Relaxed structures: Pm-3m KZnF3(100) on P63/mmc MoSe2(0001)

3 cells of KZnF3(100) on 5 of MoSe2(0001), with [011] along [1-100]; the film is strained by +0.5% and −3.3% in the plane and +1.4% along its normal. The learned potential PET-MAD placed the film on the substrate, for up to three pairs of terminations. DFT then relaxed up to 6 Å on each side of the interface, with the rest of the substrate held and the rest of the film rigid, and the same atoms of each slab alone.

The interface (45 F, 15 K, 20 Mo, 40 Se and 15 Zn atoms), relaxed in r2SCAN+rVV10:
135
Lattice="0 5.733 0 -8.2749 -2.8665 0 0 0 57.6" pbc="T T F"
Se -6.615 -1.911 6.672
Se -8.27 0.955 6.672
Se -4.96 0.955 6.672
Se -1.65 0.955 6.672
Se -3.305 3.822 6.672
Mo -8.272 -0.956 8.327
Mo -4.962 -0.956 8.327
Mo -6.617 1.91 8.327
Mo -3.307 1.91 8.327
Mo -1.652 4.777 8.327
Se -6.617 -1.912 9.976
Se -8.273 0.954 9.976
Se -4.963 0.954 9.976
Se -1.653 0.954 9.976
Se -3.308 3.821 9.976
Se -4.965 -0.956 13.261
Se -6.62 1.911 13.261
Se -3.31 1.911 13.261
Se 0 1.911 13.261
Se -1.655 4.777 13.261
Mo -6.62 -1.911 14.92
Mo -4.965 0.956 14.92
Mo -1.655 0.956 14.92
Mo -3.31 3.822 14.92
Mo 0 3.822 14.92
Se -4.965 -0.956 16.579
Se -6.62 1.911 16.579
Se -3.31 1.911 16.579
Se 0 1.911 16.579
Se -1.655 4.777 16.579
Se -6.62 -1.911 19.824
Se -4.965 0.956 19.824
Se -1.655 0.956 19.824
Se -3.31 3.822 19.824
Se 0 3.822 19.824
Mo -4.965 -0.956 21.483
Mo -6.62 1.911 21.483
Mo -3.31 1.911 21.483
Mo 0 1.911 21.483
Mo -1.655 4.777 21.483
Se -6.62 -1.911 23.142
Se -4.965 0.956 23.142
Se -1.655 0.956 23.142
Se -3.31 3.822 23.142
Se 0 3.822 23.142
Se -4.957 -0.971 26.429
Se -6.614 1.895 26.413
Se -3.306 1.904 26.438
Se -0.001 1.894 26.416
Se -1.656 4.764 26.432
Mo -6.623 -1.929 28.072
Mo -8.263 0.939 28.073
Mo -4.97 0.943 28.083
Mo -1.646 0.944 28.087
Mo -3.308 3.812 28.1
Se -8.27 -0.967 29.734
Se -4.983 -0.966 29.734
Se -6.616 1.899 29.738
Se -3.313 1.892 29.739
Se -1.627 4.765 29.736
F -7.586 -2.429 32.516
F -7.578 0.44 32.52
Zn -6.204 -0.998 32.603
F -4.834 0.44 32.572
F -2.065 0.438 32.58
Zn -3.448 1.868 32.581
F -4.838 3.294 32.551
F -2.06 3.295 32.561
Zn -0.692 4.735 32.593
F -6.22 -1.004 34.601
K -3.446 -1.001 34.563
K -6.203 1.87 34.563
F -3.451 1.877 34.597
K -0.695 1.87 34.558
F -0.672 4.73 34.597
F -7.584 -2.436 36.634
Zn -6.207 -1 36.64
F -7.586 0.431 36.633
F -4.827 0.432 36.626
F -2.067 0.434 36.624
Zn -3.448 1.867 36.634
F -4.827 3.3 36.63
F -2.07 3.303 36.628
Zn -0.688 4.733 36.637
F -6.206 -1 38.667
K -3.448 -1 38.667
K -6.206 1.866 38.667
F -3.448 1.866 38.667
K -0.689 1.866 38.667
F -0.689 4.733 38.667
F -7.585 -2.433 40.711
Zn -6.206 -1 40.711
F -7.585 0.433 40.711
F -4.827 0.433 40.711
F -2.068 0.433 40.711
Zn -3.448 1.866 40.711
F -4.827 3.3 40.711
F -2.068 3.3 40.711
Zn -0.689 4.733 40.711
F -6.206 -1 42.756
K -3.448 -1 42.756
K -6.206 1.866 42.756
F -3.448 1.866 42.756
K -0.689 1.866 42.756
F -0.689 4.733 42.756
F -7.585 -2.433 44.801
Zn -6.206 -1 44.801
F -7.585 0.433 44.801
F -4.827 0.433 44.801
F -2.068 0.433 44.801
Zn -3.448 1.866 44.801
F -4.827 3.3 44.801
F -2.068 3.3 44.801
Zn -0.689 4.733 44.801
F -6.207 -1 46.837
K -3.449 -1.002 46.809
K -6.207 1.864 46.809
F -3.448 1.867 46.837
K -0.69 1.864 46.809
F -0.69 4.733 46.837
F -7.585 -2.434 48.849
F -4.827 0.432 48.849
F -2.068 3.299 48.849
Zn -6.208 -0.999 48.89
F -7.588 0.436 48.85
F -2.071 0.436 48.85
Zn -3.45 1.867 48.89
F -4.83 3.303 48.85
Zn -0.692 4.734 48.89
K -3.448 -0.998 50.76
K -6.206 1.869 50.76
K -0.689 1.869 50.76
F -6.209 -0.999 50.907
F -3.45 1.868 50.907
F -0.692 4.734 50.907

The strained slab of Pm-3m KZnF3(100) alone (45 F, 15 K and 15 Zn atoms), relaxed in r2SCAN+rVV10:
75
Lattice="0 5.733 0 -8.2749 -2.8665 0 0 0 32" pbc="T T F"
F -7.585 -2.434 6.804
F -7.586 0.432 6.804
F -4.826 0.432 6.804
F -2.069 0.432 6.804
F -4.827 3.299 6.804
F -2.068 3.299 6.804
Zn -6.206 -1.001 6.891
Zn -3.448 1.866 6.891
Zn -0.689 4.732 6.891
K -3.447 -1.001 8.826
K -6.205 1.865 8.826
K -0.689 1.865 8.826
F -6.206 -1.002 8.886
F -3.447 1.865 8.886
F -0.689 4.731 8.886
F -7.584 -2.436 10.911
Zn -6.205 -1.002 10.923
F -7.584 0.431 10.911
F -4.826 0.431 10.911
F -2.068 0.431 10.911
Zn -3.447 1.864 10.923
F -4.826 3.297 10.911
F -2.068 3.297 10.911
Zn -0.689 4.73 10.923
F -6.205 -1.003 12.951
K -3.446 -1.003 12.951
K -6.205 1.863 12.951
F -3.446 1.863 12.951
K -0.688 1.863 12.951
F -0.688 4.73 12.951
F -7.584 -2.436 14.996
Zn -6.205 -1.003 14.996
F -7.584 0.43 14.996
F -4.825 0.43 14.996
F -2.067 0.43 14.996
Zn -3.446 1.863 14.996
F -4.825 3.297 14.996
F -2.067 3.297 14.996
Zn -0.688 4.73 14.996
F -6.205 -1.003 17.041
K -3.446 -1.003 17.041
K -6.205 1.863 17.041
F -3.446 1.863 17.041
K -0.688 1.863 17.041
F -0.688 4.73 17.041
F -7.584 -2.436 19.085
Zn -6.205 -1.003 19.085
F -7.584 0.43 19.085
F -4.825 0.43 19.085
F -2.067 0.43 19.085
Zn -3.446 1.863 19.085
F -4.825 3.297 19.085
F -2.067 3.297 19.085
Zn -0.688 4.73 19.085
F -6.205 -1.003 21.122
K -3.447 -1.005 21.094
K -6.206 1.861 21.094
F -3.447 1.864 21.122
K -0.689 1.861 21.094
F -0.689 4.73 21.122
F -7.584 -2.437 23.134
F -7.586 0.433 23.135
F -4.825 0.429 23.134
F -2.07 0.433 23.135
F -4.828 3.3 23.135
F -2.067 3.296 23.134
Zn -6.207 -1.002 23.175
Zn -3.449 1.864 23.175
Zn -0.69 4.731 23.175
K -3.446 -1.001 25.044
K -6.205 1.866 25.044
K -0.688 1.866 25.044
F -6.207 -1.002 25.192
F -3.449 1.865 25.192
F -0.691 4.731 25.192

The interface (45 F, 15 K, 20 Mo, 40 Se and 15 Zn atoms), relaxed in r2SCAN+rVV10:
135
Lattice="0 5.733 0 -8.2749 -2.8665 0 0 0 57.6" pbc="T T F"
Se -6.615 -1.911 6.599
Se -8.27 0.955 6.599
Se -4.96 0.955 6.599
Se -1.65 0.955 6.599
Se -3.305 3.822 6.599
Mo -8.272 -0.956 8.254
Mo -4.962 -0.956 8.254
Mo -6.617 1.91 8.254
Mo -3.307 1.91 8.254
Mo -1.652 4.777 8.254
Se -6.617 -1.912 9.903
Se -8.273 0.954 9.903
Se -4.963 0.954 9.903
Se -1.653 0.954 9.903
Se -3.308 3.821 9.903
Se -4.965 -0.956 13.188
Se -6.62 1.911 13.188
Se -3.31 1.911 13.188
Se 0 1.911 13.188
Se -1.655 4.777 13.188
Mo -6.62 -1.911 14.847
Mo -4.965 0.956 14.847
Mo -1.655 0.956 14.847
Mo -3.31 3.822 14.847
Mo 0 3.822 14.847
Se -4.965 -0.956 16.506
Se -6.62 1.911 16.506
Se -3.31 1.911 16.506
Se 0 1.911 16.506
Se -1.655 4.777 16.506
Se -6.62 -1.911 19.75
Se -4.965 0.956 19.75
Se -1.655 0.956 19.75
Se -3.31 3.822 19.75
Se 0 3.822 19.75
Mo -4.965 -0.956 21.41
Mo -6.62 1.911 21.41
Mo -3.31 1.911 21.41
Mo 0 1.911 21.41
Mo -1.655 4.777 21.41
Se -6.62 -1.911 23.069
Se -4.965 0.956 23.069
Se -1.655 0.956 23.069
Se -3.31 3.822 23.069
Se 0 3.822 23.069
Se -8.273 -0.955 26.309
Se -4.963 -0.955 26.307
Se -6.619 1.911 26.309
Se -3.308 1.91 26.308
Se -1.654 4.777 26.307
Mo -6.617 -1.909 27.964
Mo -4.963 0.954 27.965
Mo -1.653 0.954 27.965
Mo -3.309 3.822 27.964
Mo 0 3.823 27.965
Se -8.273 -0.958 29.62
Se -4.959 -0.956 29.623
Se -6.619 1.908 29.617
Se -3.306 1.914 29.617
Se -1.659 4.778 29.621
F -6.261 0.447 32.61
F -0.743 0.462 32.611
F -3.502 3.358 32.613
K -3.502 0.448 32.773
K -0.743 3.339 32.771
K -6.261 3.352 32.769
Zn -6.261 0.467 34.618
Zn -0.744 0.467 34.618
Zn -3.502 3.333 34.618
F -7.643 -0.963 34.674
F -4.883 -0.967 34.681
F -7.636 1.903 34.666
F -4.881 1.899 34.659
F -2.126 1.898 34.663
F -2.12 4.764 34.678
F -6.261 0.471 36.673
K -3.502 0.466 36.694
F -0.744 0.468 36.673
K -6.261 3.333 36.693
F -3.503 3.327 36.673
K -0.744 3.333 36.694
F -7.64 -0.967 38.704
F -4.882 -0.967 38.704
Zn -6.261 0.466 38.704
Zn -0.744 0.466 38.704
F -7.64 1.9 38.704
F -4.882 1.9 38.704
F -2.123 1.9 38.704
Zn -3.502 3.333 38.704
F -2.123 4.766 38.704
F -6.261 0.466 40.749
K -3.502 0.466 40.749
F -0.744 0.466 40.749
K -6.261 3.333 40.749
F -3.502 3.333 40.749
K -0.744 3.333 40.749
F -7.64 -0.967 42.793
F -4.882 -0.967 42.793
Zn -6.261 0.466 42.793
Zn -0.744 0.466 42.793
F -7.64 1.9 42.793
F -4.882 1.9 42.793
F -2.123 1.9 42.793
Zn -3.502 3.333 42.793
F -2.123 4.766 42.793
F -6.261 0.466 44.838
K -3.502 0.466 44.838
F -0.744 0.466 44.838
K -6.261 3.333 44.838
F -3.502 3.333 44.838
K -0.744 3.333 44.838
F -7.641 -0.967 46.875
F -4.882 -0.966 46.875
Zn -6.262 0.466 46.868
Zn -0.745 0.467 46.868
F -7.64 1.9 46.875
F -4.883 1.899 46.875
F -2.123 1.9 46.875
Zn -3.503 3.333 46.868
F -2.124 4.766 46.875
F -6.262 0.467 48.906
F -0.745 0.467 48.906
F -3.504 3.334 48.906
K -3.504 0.468 48.97
K -6.263 3.335 48.97
K -0.746 3.335 48.97
Zn -6.264 0.469 50.907
Zn -0.747 0.469 50.907
Zn -3.505 3.336 50.907
F -7.643 -0.965 50.981
F -4.885 -0.963 50.983
F -7.643 1.904 50.983
F -4.884 1.902 50.981
F -2.126 1.904 50.983
F -2.126 4.768 50.981

The strained slab of Pm-3m KZnF3(100) alone (45 F, 15 K and 15 Zn atoms), relaxed in r2SCAN+rVV10:
75
Lattice="0 5.733 0 -8.2749 -2.8665 0 0 0 32" pbc="T T F"
F -6.263 0.468 6.808
F -0.746 0.468 6.808
F -3.505 3.334 6.808
K -3.503 0.468 6.955
K -6.261 3.335 6.955
K -0.745 3.335 6.955
Zn -6.262 0.466 8.823
Zn -0.746 0.466 8.823
Zn -3.504 3.333 8.823
F -7.64 -0.968 8.864
F -4.882 -0.966 8.864
F -7.64 1.9 8.864
F -4.881 1.899 8.864
F -2.123 1.9 8.864
F -2.123 4.765 8.864
F -6.261 0.466 10.876
K -3.502 0.467 10.903
F -0.744 0.466 10.876
K -6.26 3.333 10.903
F -3.503 3.333 10.876
K -0.744 3.333 10.903
F -7.639 -0.967 12.913
F -4.881 -0.967 12.913
Zn -6.26 0.466 12.913
Zn -0.744 0.466 12.913
F -7.639 1.899 12.913
F -4.881 1.899 12.913
F -2.123 1.899 12.913
Zn -3.502 3.332 12.913
F -2.123 4.766 12.913
F -6.26 0.466 14.958
K -3.502 0.466 14.958
F -0.744 0.466 14.958
K -6.26 3.333 14.958
F -3.502 3.332 14.958
K -0.744 3.332 14.958
F -7.639 -0.967 17.003
F -4.881 -0.967 17.003
Zn -6.26 0.466 17.003
Zn -0.744 0.466 17.003
F -7.639 1.899 17.003
F -4.881 1.899 17.003
F -2.123 1.899 17.003
Zn -3.502 3.332 17.003
F -2.123 4.766 17.003
F -6.26 0.466 19.047
K -3.502 0.466 19.047
F -0.744 0.466 19.047
K -6.26 3.333 19.047
F -3.502 3.332 19.047
K -0.744 3.332 19.047
F -7.641 -0.967 21.084
F -4.881 -0.967 21.084
Zn -6.261 0.466 21.077
Zn -0.745 0.466 21.077
F -7.639 1.9 21.084
F -4.882 1.899 21.084
F -2.123 1.9 21.084
Zn -3.503 3.333 21.077
F -2.124 4.766 21.084
F -6.261 0.467 23.115
F -0.745 0.467 23.115
F -3.503 3.333 23.115
K -3.504 0.468 23.179
K -6.262 3.334 23.179
K -0.746 3.334 23.179
Zn -6.263 0.469 25.116
Zn -0.747 0.469 25.116
Zn -3.505 3.336 25.116
F -7.642 -0.965 25.19
F -4.884 -0.963 25.192
F -7.642 1.903 25.192
F -4.884 1.902 25.19
F -2.126 1.903 25.192
F -2.126 4.768 25.19
